Relaxed structures: Sc6O

In Sc6O, every O atom was replaced by N or S. Each began in the structure of Sc6O, and the atoms and the lattice relaxed within its symmetry.

Sc6N (P-31m), relaxed in PBEsol (VASP):
{"group": "P-31m", "cell": {"a": 5.64, "c": 5.229}, "sites": [["N", "1a", 0, 0, 0], ["Sc", "6k", 0, 0.3194, 0.2427]]}

Sc6S (P-31m), relaxed in r2SCAN (VASP):
{"group": "P-31m", "cell": {"a": 5.925, "c": 5.485}, "sites": [["S", "1a", 0, 0, 0], ["Sc", "6k", 0, 0.3475, 0.256]]}

Sc6S (P-31m), relaxed in PBEsol (VASP):
{"group": "P-31m", "cell": {"a": 5.84, "c": 5.398}, "sites": [["S", "1a", 0, 0, 0], ["Sc", "6k", 0, 0.3488, 0.2555]]}

Sc6N (P-31m), held on the lattice of Sc6O, relaxed in r2SCAN (VASP):
{"group": "P-31m", "cell": {"a": 5.712, "c": 5.228}, "sites": [["N", "1a", 0, 0, 0], ["Sc", "6k", 0, 0.3189, 0.2432]]}

Sc6N (P-31m), held on the lattice of Sc6O, relaxed in PBEsol (VASP):
{"group": "P-31m", "cell": {"a": 5.635, "c": 5.134}, "sites": [["N", "1a", 0, 0, 0], ["Sc", "6k", 0, 0.3203, 0.2437]]}
